Relaxed point defects in Cu2ZnSnSeTe3 (P1)

Each is one defect in a periodic cell, named by the atoms that it adds and removes. Nearby atoms may have rearranged, and its site needn't be the most stable one. Unless it was free, the lattice is the bulk crystal's, which may come from another functional.

One Cu vacancy (Cu31Se16Sn16Te48Zn16, charge -1), relaxed in r2SCAN:
127
Lattice="-12.0219 -0.0334 11.9903 0.042 12.0248 12.0001 -12.0198 12.0141 -0.0313" pbc="T T T"
Te -1.349 1.575 1.434
Te -4.648 4.429 1.43
Te -7.359 7.584 1.417
Te -10.651 10.438 1.432
Sn -3.07 0.058 3.023
Sn -9.081 6.069 3.007
Sn -3.056 6.081 3.026
Cu -11.926 14.952 3.039
Cu -5.941 2.922 3.062
Cu -11.951 8.93 3.052
Cu -5.928 8.953 3.058
Se -10.568 7.595 4.544
Se -10.537 13.614 4.522
Se -4.56 1.588 4.558
Te -7.463 4.387 4.57
Te -1.437 4.395 4.581
Se -4.548 7.613 4.552
Te -13.473 10.395 4.559
Te -7.453 10.415 4.56
Cu -3.069 2.92 5.934
Zn -11.963 6.061 5.919
Zn -5.926 6.082 5.946
Cu -9.077 8.934 5.911
Cu -3.052 8.933 5.932
Zn -11.925 12.101 5.913
Zn -5.943 0.058 5.951
Te -7.656 1.409 7.437
Te -10.378 4.561 7.419
Te -4.353 4.567 7.436
Te -13.67 7.412 7.413
Te -7.643 7.429 7.429
Te -1.621 7.424 7.449
Te -16.383 10.562 7.405
Te -10.356 10.583 7.409
Te -4.333 10.574 7.438
Te -13.646 13.433 7.412
Te -7.617 13.432 7.397
Te -10.331 16.583 7.398
Sn -12.079 3.037 9.025
Sn -6.067 3.058 9.043
Cu -14.97 5.901 9.036
Sn -18.112 9.061 9.005
Sn -12.077 9.069 9.005
Sn -6.042 9.063 9.036
Sn -0.031 9.083 9.035
Cu -20.965 11.919 9.044
Cu -14.949 11.932 9.045
Cu -8.916 11.946 9.044
Sn -12.064 15.098 9.008
Sn -6.042 15.092 8.997
Cu -14.94 17.942 9.05
Cu -8.916 17.954 9.046
Cu -8.935 5.919 9.06
Cu -2.9 11.947 9.069
Se -13.579 4.578 10.537
Se -19.581 10.6 10.548
Se -13.566 10.598 10.538
Se -7.546 10.604 10.545
Se -13.562 16.611 10.546
Se -7.531 16.621 10.539
Te -10.458 1.369 10.592
Se -7.559 4.59 10.56
Te -16.48 7.375 10.552
Te -10.46 7.385 10.566
Te -4.445 7.371 10.607
Se -1.521 10.612 10.567
Te -16.465 13.385 10.558
Te -10.446 13.4 10.557
Te -4.427 13.414 10.571
Te -10.433 19.415 10.561
Zn -14.953 3.048 11.932
Cu -12.09 5.908 11.917
Zn -20.968 9.064 11.922
Zn -14.957 9.078 11.931
Zn -8.92 9.074 11.945
Cu -12.08 11.932 11.915
Cu -6.056 11.934 11.922
Cu -0.026 11.943 11.941
Cu -18.133 11.959 11.944
Zn -8.916 15.096 11.93
Cu -18.06 17.883 11.942
Cu -12.071 17.947 11.916
Cu -6.044 17.957 11.916
Zn -2.9 9.076 11.956
Zn -20.919 15.044 11.953
Zn -14.977 15.126 11.96
Te -10.644 4.419 13.428
Te -13.369 7.562 13.41
Te -7.359 7.553 13.427
Te -16.656 10.429 13.419
Te -10.642 10.423 13.421
Te -4.623 10.427 13.436
Te -13.373 13.569 13.413
Te -7.335 13.585 13.422
Te -10.635 16.435 13.423
Te -13.351 19.588 13.426
Te -19.299 13.653 13.468
Te -16.728 16.335 13.482
Cu -11.94 8.925 15.049
Sn -21.04 12.091 14.952
Sn -15.078 12.072 15.046
Sn -9.052 12.073 15.022
Sn -15.105 18.033 14.957
Cu -17.936 20.926 15.031
Sn -9.07 6.06 15.057
Cu -11.935 14.931 15.053
Se -16.552 13.577 16.514
Se -10.543 13.604 16.549
Te -19.455 16.386 16.475
Se -16.545 19.595 16.518
Se -10.572 7.607 16.554
Te -13.444 10.372 16.566
Te -7.432 10.385 16.573
Te -13.458 16.4 16.554
Zn -11.919 6.056 17.948
Cu -9.064 8.915 17.931
Zn -17.883 12.066 17.896
Zn -11.922 12.071 17.941
Cu -21.053 14.935 17.866
Cu -15.087 14.89 17.892
Cu -9.053 14.936 17.924
Zn -17.971 18.058 17.872
Cu -15.067 20.936 17.898
Te -10.336 10.568 19.436
Te -13.635 13.423 19.428
Te -16.358 16.573 19.385
Te -19.643 19.422 19.403
